Relaxed structures from a DFT study of Cu on Mo's site at the top of the slip by 1/2[1-11] on (110) in Mo (Im-3m)

They can include metastable forms and reference structures, such as a clean host or a free molecule. Learned potentials proposed many of the starting structures, and made any amorphous part.

A guest at one site (CuMo119), relaxed in r2SCAN with the slip held:
120
Lattice="7.2765 -5.1453 0 1.8191 10.2905 0 0.4548 -1.2863 22.4573" pbc="T T T"
Mo 5.457 -3.859 1.029
Mo 1.818 -1.286 1.028
Mo 4.549 -1.287 1.029
Mo 7.277 -1.287 1.028
Mo 0.91 1.286 1.031
Mo 3.638 1.286 1.03
Mo 6.366 1.286 1.031
Mo 2.729 3.86 1.027
Mo 5.458 3.859 1.028
Mo 8.186 3.859 1.027
Mo 1.819 6.432 1.027
Mo 4.548 6.432 1.034
Mo 7.279 -5.145 3.26
Mo 3.639 -2.571 3.259
Mo 6.364 -2.57 3.262
Mo 2.732 -0.003 3.262
Mo 5.458 -0.001 3.259
Mo 8.188 -0.002 3.261
Mo 1.817 2.573 3.261
Mo 4.545 2.573 3.261
Mo 7.276 2.573 3.258
Mo 3.638 5.146 3.259
Mo 6.37 5.144 3.261
Mo 2.725 7.72 3.261
Mo 5.455 -3.855 5.49
Mo 1.824 -1.292 5.493
Mo 4.549 -1.286 5.516
Mo 7.271 -1.282 5.493
Mo 0.91 1.286 5.482
Mo 3.64 1.282 5.49
Mo 6.367 1.289 5.489
Mo 2.729 3.86 5.491
Mo 5.457 3.858 5.495
Mo 8.186 3.858 5.49
Mo 1.819 6.432 5.494
Mo 4.547 6.43 5.489
Mo 7.264 -5.159 7.701
Mo 3.647 -2.578 7.722
Mo 6.406 -2.6 7.739
Mo 2.692 0.026 7.739
Mo 5.451 0.005 7.721
Mo 8.179 0.002 7.716
Mo 1.83 2.586 7.701
Mo 4.552 2.568 7.716
Mo 7.275 2.567 7.716
Mo 3.641 5.152 7.714
Mo 6.361 5.151 7.715
Mo 2.734 7.715 7.716
Cu 0.912 1.285 9.849
Mo 1.836 -1.302 9.932
Mo 4.55 -1.283 9.899
Mo 7.258 -1.276 9.935
Mo 6.407 1.308 9.945
Mo 2.68 3.8 9.922
Mo 5.456 3.861 9.924
Mo 8.233 3.92 9.924
Mo 1.819 6.43 9.945
Mo 4.507 6.413 9.945
Mo 5.458 -3.85 9.967
Mo 3.638 1.275 9.965
Mo 6.835 -3.833 12.246
Mo 2.258 1.266 12.244
Mo 3.177 -1.252 12.333
Mo 5.918 -1.318 12.338
Mo 4.093 3.855 12.341
Mo 6.824 3.857 12.343
Mo 5.001 1.296 12.362
Mo 7.722 1.268 12.374
Mo 1.381 3.898 12.374
Mo 3.193 6.449 12.372
Mo 5.915 6.419 12.362
Mo 2.256 8.968 12.374
Mo 7.734 -2.584 14.542
Mo 1.361 0.01 14.542
Mo 4.081 0.007 14.549
Mo 5.013 -2.579 14.551
Mo 6.818 0.001 14.581
Mo 3.179 2.577 14.563
Mo 5.909 2.576 14.572
Mo 8.637 2.573 14.578
Mo 2.279 5.145 14.578
Mo 5.005 5.142 14.571
Mo 7.735 5.141 14.563
Mo 4.098 7.718 14.578
Mo 6.824 -3.857 16.783
Mo 3.186 -1.284 16.784
Mo 5.909 -1.289 16.783
Mo 2.271 1.285 16.782
Mo 5 1.287 16.793
Mo 7.73 1.284 16.795
Mo 1.365 3.857 16.79
Mo 4.092 3.857 16.793
Mo 6.824 3.86 16.794
Mo 3.185 6.434 16.794
Mo 5.914 6.43 16.792
Mo 2.274 9.007 16.79
Mo 5.004 -2.572 19.022
Mo 7.73 -2.574 19.02
Mo 1.365 0.001 19.021
Mo 4.091 -0.001 19.021
Mo 6.823 -0.002 19.021
Mo 3.183 2.574 19.024
Mo 5.911 2.571 19.024
Mo 8.64 2.573 19.026
Mo 2.274 5.145 19.026
Mo 5.005 5.147 19.025
Mo 7.732 5.146 19.022
Mo 4.091 7.719 19.021
Mo 6.822 -3.859 21.254
Mo 3.183 -1.286 21.254
Mo 5.912 -1.287 21.253
Mo 2.274 1.286 21.253
Mo 5.004 1.285 21.252
Mo 7.73 1.287 21.254
Mo 1.364 3.859 21.254
Mo 4.093 3.858 21.255
Mo 6.82 3.859 21.257
Mo 3.186 6.432 21.256
Mo 5.912 6.432 21.252
Mo 2.273 9.005 21.253

A guest at one site (CuMo119), relaxed in r2SCAN with the slip held:
120
Lattice="7.2765 -5.1453 0 1.8191 10.2905 0 0.4548 -1.2863 22.4573" pbc="T T T"
Mo 5.455 -3.858 1.033
Mo 1.822 -1.288 1.032
Mo 4.547 -1.288 1.031
Mo 7.278 -1.289 1.029
Mo 0.908 1.285 1.033
Mo 3.636 1.287 1.03
Mo 6.366 1.286 1.03
Mo 2.729 3.86 1.029
Mo 5.46 3.858 1.03
Mo 8.187 3.86 1.032
Mo 1.818 6.434 1.031
Mo 4.548 6.433 1.03
Mo 7.277 -5.146 3.259
Mo 3.639 -2.572 3.282
Mo 6.364 -2.571 3.258
Mo 2.729 -0.002 3.257
Mo 5.459 0.001 3.257
Mo 8.185 0 3.263
Mo 1.82 2.573 3.258
Mo 4.547 2.573 3.264
Mo 7.275 2.573 3.258
Mo 3.638 5.145 3.257
Mo 6.367 5.147 3.258
Mo 2.731 7.716 3.257
Mo 5.484 -3.881 5.523
Mo 1.793 -1.265 5.523
Mo 4.545 -1.286 5.485
Mo 7.272 -1.284 5.485
Mo 0.914 1.297 5.474
Mo 3.643 1.283 5.486
Mo 6.364 1.282 5.488
Mo 8.182 3.848 5.475
Mo 2.732 3.864 5.488
Mo 5.453 3.862 5.487
Mo 1.823 6.428 5.485
Mo 4.55 6.432 5.486
Cu 7.278 -5.145 7.712
Mo 3.638 -2.574 7.699
Mo 6.353 -2.552 7.705
Mo 2.745 0.004 7.713
Mo 5.465 0.011 7.708
Mo 8.186 0 7.708
Mo 1.794 2.543 7.699
Mo 4.548 2.573 7.707
Mo 7.301 2.602 7.698
Mo 3.63 5.133 7.709
Mo 6.352 5.142 7.714
Mo 2.741 7.698 7.705
Mo 5.496 -3.903 9.848
Mo 1.78 -1.245 9.849
Mo 4.526 -1.287 9.938
Mo 7.272 -1.277 9.925
Mo 0.893 1.337 9.941
Mo 3.643 1.286 9.922
Mo 6.36 1.281 9.925
Mo 8.205 3.812 9.942
Mo 2.736 3.866 9.927
Mo 5.452 3.856 9.927
Mo 1.823 6.423 9.924
Mo 4.569 6.431 9.94
Mo 6.825 -3.858 12.328
Mo 3.173 -1.301 12.324
Mo 7.731 1.295 12.345
Mo 1.364 3.849 12.347
Mo 5.924 6.449 12.324
Mo 2.268 9.001 12.331
Mo 5.921 -1.275 12.36
Mo 2.28 1.279 12.355
Mo 5 1.282 12.357
Mo 4.096 3.863 12.361
Mo 6.817 3.866 12.357
Mo 3.175 6.421 12.359
Mo 5.001 -2.574 14.562
Mo 7.734 -2.575 14.571
Mo 1.366 -0.003 14.562
Mo 4.094 0 14.572
Mo 6.825 0 14.574
Mo 3.183 2.571 14.574
Mo 5.913 2.573 14.574
Mo 8.641 2.576 14.572
Mo 2.269 5.146 14.575
Mo 5 5.145 14.573
Mo 7.729 5.149 14.565
Mo 4.093 7.718 14.563
Mo 6.822 -3.86 16.791
Mo 3.183 -1.287 16.791
Mo 5.914 -1.286 16.794
Mo 2.275 1.285 16.795
Mo 5.002 1.286 16.795
Mo 7.731 1.287 16.798
Mo 1.365 3.857 16.797
Mo 4.094 3.859 16.797
Mo 6.82 3.86 16.793
Mo 3.182 6.432 16.794
Mo 5.912 6.434 16.793
Mo 2.274 9.005 16.792
Mo 5.002 -2.573 19.025
Mo 7.731 -2.572 19.027
Mo 1.364 -0.001 19.025
Mo 4.094 0 19.026
Mo 6.822 0 19.026
Mo 3.183 2.572 19.027
Mo 5.911 2.573 19.029
Mo 8.639 2.573 19.026
Mo 2.275 5.145 19.029
Mo 5.002 5.145 19.025
Mo 7.732 5.146 19.026
Mo 4.093 7.719 19.027
Mo 6.822 -3.86 21.257
Mo 3.183 -1.287 21.257
Mo 5.912 -1.287 21.258
Mo 2.275 1.287 21.254
Mo 5.003 1.285 21.255
Mo 7.732 1.286 21.256
Mo 1.364 3.859 21.254
Mo 4.093 3.86 21.26
Mo 6.821 3.859 21.257
Mo 3.183 6.432 21.256
Mo 5.913 6.432 21.256
Mo 2.274 9.005 21.257

A guest at one site (CuMo119), relaxed in r2SCAN with the slip held:
120
Lattice="7.2765 -5.1453 0 1.8191 10.2905 0 0.4548 -1.2863 22.4573" pbc="T T T"
Mo 5.456 -3.858 1.029
Mo 1.822 -1.286 1.029
Mo 7.273 -1.286 1.029
Mo 0.911 1.286 1.028
Mo 3.639 1.285 1.029
Mo 6.369 1.287 1.029
Mo 2.729 3.859 1.03
Mo 5.457 3.859 1.034
Mo 8.186 3.859 1.03
Mo 1.819 6.432 1.035
Mo 4.547 6.431 1.029
Mo 4.548 -1.286 1.056
Mo 7.267 -5.157 3.24
Mo 1.826 2.584 3.24
Mo 3.64 -2.571 3.254
Mo 6.4 -2.595 3.292
Mo 2.697 0.022 3.293
Mo 5.457 -0.002 3.253
Mo 8.183 0.003 3.258
Mo 4.553 2.569 3.258
Mo 7.271 2.568 3.259
Mo 6.363 5.148 3.259
Mo 3.643 5.151 3.259
Mo 2.733 7.715 3.257
Mo 5.438 -3.856 5.484
Mo 1.828 -1.304 5.482
Mo 4.549 -1.286 5.481
Mo 7.266 -1.27 5.484
Cu 0.911 1.286 5.47
Mo 3.656 1.284 5.483
Mo 6.377 1.299 5.482
Mo 2.705 3.826 5.48
Mo 5.457 3.858 5.486
Mo 8.211 3.892 5.481
Mo 1.819 6.431 5.482
Mo 4.538 6.42 5.482
Mo 7.276 -5.15 7.719
Mo 3.64 -2.573 7.707
Mo 6.401 -2.6 7.659
Mo 2.695 0.026 7.659
Mo 5.454 0.001 7.706
Mo 8.183 0.001 7.7
Mo 1.82 2.579 7.719
Mo 4.553 2.569 7.698
Mo 7.276 2.568 7.7
Mo 3.639 5.149 7.7
Mo 6.361 5.149 7.698
Mo 2.732 7.716 7.701
Mo 5.461 -3.863 9.929
Mo 1.829 -1.283 9.922
Mo 4.549 -1.287 9.877
Mo 7.264 -1.289 9.922
Mo 0.911 1.284 9.926
Mo 3.636 1.289 9.93
Mo 6.367 1.285 9.923
Mo 2.734 3.86 9.917
Mo 5.456 3.859 9.911
Mo 8.179 3.863 9.916
Mo 1.819 6.432 9.917
Mo 4.549 6.433 9.925
Mo 3.189 -1.282 12.344
Mo 5.906 -1.29 12.343
Mo 1.362 3.858 12.349
Mo 4.091 3.855 12.344
Mo 6.826 3.86 12.343
Mo 6.82 -3.858 12.356
Mo 2.275 1.289 12.354
Mo 5.005 1.29 12.358
Mo 7.732 1.282 12.352
Mo 3.182 6.435 12.353
Mo 5.908 6.428 12.358
Mo 2.277 9.005 12.351
Mo 5.002 -2.571 14.574
Mo 7.73 -2.574 14.573
Mo 1.366 0.001 14.573
Mo 4.093 -0.002 14.572
Mo 6.822 -0.002 14.574
Mo 3.184 2.574 14.577
Mo 5.913 2.573 14.571
Mo 8.639 2.574 14.574
Mo 2.275 5.144 14.572
Mo 5.003 5.145 14.573
Mo 7.732 5.145 14.573
Mo 4.092 7.719 14.572
Mo 6.821 -3.859 16.797
Mo 3.183 -1.286 16.798
Mo 5.912 -1.286 16.797
Mo 2.274 1.286 16.798
Mo 5.005 1.286 16.798
Mo 7.732 1.287 16.794
Mo 1.364 3.86 16.799
Mo 4.093 3.857 16.795
Mo 6.82 3.86 16.799
Mo 3.184 6.431 16.798
Mo 5.911 6.431 16.796
Mo 2.274 9.004 16.796
Mo 5.003 -2.572 19.03
Mo 7.732 -2.572 19.03
Mo 1.364 0 19.03
Mo 4.092 -0.001 19.03
Mo 6.822 0 19.033
Mo 3.185 2.572 19.027
Mo 5.912 2.573 19.026
Mo 8.64 2.573 19.029
Mo 2.274 5.145 19.026
Mo 5.003 5.146 19.033
Mo 7.731 5.145 19.029
Mo 4.092 7.718 19.03
Mo 6.82 -3.858 21.262
Mo 3.187 -1.287 21.261
Mo 5.911 -1.289 21.258
Mo 2.273 1.286 21.261
Mo 5 1.288 21.259
Mo 7.73 1.285 21.256
Mo 1.367 3.857 21.258
Mo 4.094 3.86 21.257
Mo 6.825 3.858 21.259
Mo 3.182 6.434 21.26
Mo 5.912 6.433 21.258
Mo 2.274 9.004 21.261

A guest at one site (CuMo119), relaxed in r2SCAN with the slip held:
120
Lattice="7.2765 -5.1453 0 1.8191 10.2905 0 0.4548 -1.2863 22.4573" pbc="T T T"
Mo 4.547 -1.288 1.026
Mo 7.273 -1.284 1.031
Mo 0.917 1.296 1.012
Mo 3.642 1.283 1.03
Mo 6.363 1.282 1.03
Mo 8.179 3.85 1.013
Mo 2.733 3.864 1.03
Mo 5.453 3.861 1.03
Mo 1.822 6.428 1.03
Mo 4.549 6.434 1.026
Mo 5.489 -3.882 1.066
Mo 1.787 -1.264 1.067
Cu 7.275 -5.146 3.252
Mo 3.638 -2.573 3.253
Mo 6.359 -2.558 3.253
Mo 2.75 -0.004 3.251
Mo 5.468 0.014 3.254
Mo 8.186 0.001 3.253
Mo 1.794 2.535 3.253
Mo 4.548 2.573 3.254
Mo 7.302 2.609 3.253
Mo 3.628 5.13 3.254
Mo 6.346 5.15 3.251
Mo 2.738 7.704 3.253
Mo 5.489 -3.881 5.44
Mo 1.788 -1.265 5.441
Mo 4.548 -1.289 5.481
Mo 7.273 -1.284 5.478
Mo 0.917 1.297 5.495
Mo 3.642 1.284 5.478
Mo 6.364 1.282 5.478
Mo 8.178 3.849 5.494
Mo 2.732 3.864 5.478
Mo 5.454 3.862 5.478
Mo 1.822 6.43 5.477
Mo 4.548 6.434 5.482
Mo 7.277 -5.145 7.699
Mo 3.638 -2.573 7.673
Mo 6.365 -2.572 7.703
Mo 2.732 -0.004 7.702
Mo 5.458 -0.001 7.699
Mo 8.185 0.001 7.697
Mo 1.821 2.573 7.698
Mo 4.548 2.572 7.697
Mo 7.275 2.572 7.699
Mo 3.638 5.146 7.698
Mo 6.364 5.149 7.702
Mo 2.731 7.717 7.702
Mo 5.455 -3.857 9.916
Mo 1.821 -1.288 9.915
Mo 4.547 -1.289 9.925
Mo 7.281 -1.288 9.919
Mo 0.908 1.285 9.918
Mo 3.636 1.287 9.919
Mo 6.366 1.287 9.926
Mo 2.729 3.861 9.924
Mo 5.46 3.858 9.919
Mo 8.188 3.858 9.916
Mo 1.817 6.436 9.92
Mo 4.549 6.433 9.923
Mo 6.823 -3.856 12.351
Mo 3.181 -1.287 12.353
Mo 5.912 -1.285 12.35
Mo 2.275 1.286 12.354
Mo 5.004 1.282 12.353
Mo 7.732 1.285 12.358
Mo 1.366 3.856 12.353
Mo 4.093 3.86 12.355
Mo 6.819 3.861 12.351
Mo 3.184 6.431 12.351
Mo 5.913 6.433 12.352
Mo 2.273 9.005 12.351
Mo 5.002 -2.573 14.574
Mo 7.731 -2.571 14.577
Mo 1.363 -0.001 14.575
Mo 4.094 0 14.577
Mo 6.822 0 14.573
Mo 3.183 2.571 14.574
Mo 5.911 2.574 14.579
Mo 8.64 2.572 14.574
Mo 2.275 5.145 14.578
Mo 5.003 5.145 14.574
Mo 7.731 5.147 14.575
Mo 4.093 7.718 14.576
Mo 6.821 -3.86 16.8
Mo 3.182 -1.286 16.8
Mo 5.912 -1.286 16.803
Mo 2.274 1.287 16.798
Mo 5.003 1.285 16.796
Mo 7.732 1.287 16.799
Mo 1.365 3.858 16.795
Mo 4.093 3.86 16.803
Mo 6.822 3.858 16.799
Mo 3.182 6.432 16.799
Mo 5.913 6.432 16.8
Mo 2.274 9.005 16.8
Mo 5.002 -2.575 19.031
Mo 7.733 -2.574 19.032
Mo 1.363 -0.002 19.034
Mo 4.091 0.001 19.032
Mo 6.821 -0.001 19.03
Mo 3.184 2.573 19.029
Mo 5.914 2.572 19.032
Mo 8.641 2.573 19.033
Mo 2.273 5.148 19.032
Mo 5.003 5.146 19.03
Mo 7.73 5.147 19.034
Mo 4.096 7.716 19.033
Mo 6.818 -3.859 21.258
Mo 3.186 -1.288 21.257
Mo 5.913 -1.286 21.259
Mo 2.274 1.287 21.258
Mo 5.002 1.287 21.263
Mo 7.732 1.285 21.258
Mo 1.364 3.859 21.263
Mo 4.092 3.859 21.259
Mo 6.82 3.861 21.257
Mo 3.187 6.431 21.257
Mo 5.912 6.432 21.284
Mo 2.274 9.004 21.257

A guest at one site (CuMo119), relaxed in r2SCAN with the slip held:
120
Lattice="7.2765 -5.1453 0 1.8191 10.2905 0 0.4548 -1.2863 22.4573" pbc="T T T"
Mo 5.436 -3.857 1.026
Mo 1.829 -1.301 1.025
Mo 4.548 -1.286 1.026
Mo 7.266 -1.271 1.027
Cu 0.911 1.288 1.022
Mo 3.658 1.283 1.023
Mo 6.376 1.299 1.025
Mo 2.704 3.823 1.025
Mo 5.456 3.858 1.026
Mo 8.212 3.894 1.025
Mo 1.819 6.431 1.024
Mo 4.539 6.419 1.025
Mo 6.4 -2.595 3.213
Mo 2.695 0.021 3.213
Mo 8.183 0.003 3.248
Mo 4.552 2.57 3.249
Mo 7.273 2.567 3.248
Mo 6.363 5.148 3.248
Mo 3.642 5.151 3.248
Mo 2.733 7.715 3.247
Mo 7.268 -5.155 3.265
Mo 3.638 -2.57 3.252
Mo 5.457 -0.002 3.252
Mo 1.827 2.583 3.263
Mo 5.456 -3.856 5.479
Mo 1.821 -1.286 5.479
Mo 4.547 -1.287 5.454
Mo 7.275 -1.285 5.48
Mo 0.909 1.286 5.48
Mo 3.64 1.284 5.478
Mo 6.367 1.287 5.479
Mo 2.729 3.859 5.477
Mo 5.458 3.859 5.473
Mo 8.186 3.858 5.477
Mo 1.819 6.431 5.475
Mo 4.548 6.431 5.478
Mo 7.278 -5.144 7.698
Mo 3.638 -2.57 7.701
Mo 6.365 -2.572 7.698
Mo 2.73 -0.001 7.697
Mo 5.457 -0.001 7.701
Mo 8.188 -0.003 7.698
Mo 1.82 2.572 7.7
Mo 4.544 2.574 7.698
Mo 7.276 2.572 7.703
Mo 3.639 5.146 7.704
Mo 6.371 5.143 7.698
Mo 2.726 7.719 7.698
Mo 5.457 -3.857 9.921
Mo 1.819 -1.286 9.922
Mo 4.548 -1.287 9.92
Mo 7.278 -1.284 9.923
Mo 0.907 1.283 9.922
Mo 3.639 1.287 9.923
Mo 6.366 1.288 9.914
Mo 2.73 3.856 9.926
Mo 5.459 3.861 9.928
Mo 8.185 3.857 9.927
Mo 1.819 6.433 9.927
Mo 4.548 6.429 9.917
Mo 6.822 -3.858 12.355
Mo 3.183 -1.288 12.354
Mo 5.912 -1.286 12.354
Mo 2.274 1.288 12.355
Mo 5.005 1.286 12.353
Mo 7.735 1.285 12.352
Mo 1.362 3.86 12.359
Mo 4.091 3.859 12.355
Mo 6.821 3.859 12.362
Mo 3.182 6.431 12.36
Mo 5.911 6.428 12.35
Mo 2.273 9.006 12.356
Mo 5.002 -2.572 14.579
Mo 7.731 -2.573 14.579
Mo 1.364 0 14.578
Mo 4.093 0 14.577
Mo 6.82 0.001 14.582
Mo 3.184 2.572 14.576
Mo 5.913 2.572 14.574
Mo 8.641 2.572 14.579
Mo 2.275 5.146 14.574
Mo 5.003 5.145 14.583
Mo 7.731 5.146 14.578
Mo 4.094 7.718 14.576
Mo 6.82 -3.859 16.805
Mo 3.186 -1.287 16.804
Mo 5.911 -1.288 16.8
Mo 2.273 1.286 16.803
Mo 5 1.288 16.802
Mo 7.731 1.285 16.799
Mo 1.365 3.857 16.802
Mo 4.094 3.86 16.799
Mo 6.824 3.858 16.803
Mo 3.182 6.434 16.803
Mo 5.912 6.433 16.8
Mo 2.275 9.006 16.803
Mo 7.728 -2.571 19.029
Mo 1.365 0 19.031
Mo 4.095 -0.003 19.029
Mo 6.823 0.002 19.031
Mo 3.182 2.572 19.031
Mo 5.912 2.572 19.035
Mo 8.643 2.573 19.032
Mo 2.274 5.145 19.036
Mo 5.001 5.143 19.032
Mo 7.73 5.148 19.03
Mo 4.096 7.717 19.03
Mo 5.003 -2.573 19.056
Mo 2.282 1.297 21.24
Mo 2.264 8.992 21.241
Mo 6.855 -3.881 21.295
Mo 3.152 -1.264 21.294
Mo 5.912 -1.288 21.254
Mo 5.006 1.284 21.258
Mo 7.726 1.28 21.259
Mo 1.361 3.862 21.26
Mo 4.097 3.865 21.259
Mo 6.819 3.862 21.258
Mo 3.188 6.429 21.258
Mo 5.913 6.434 21.255
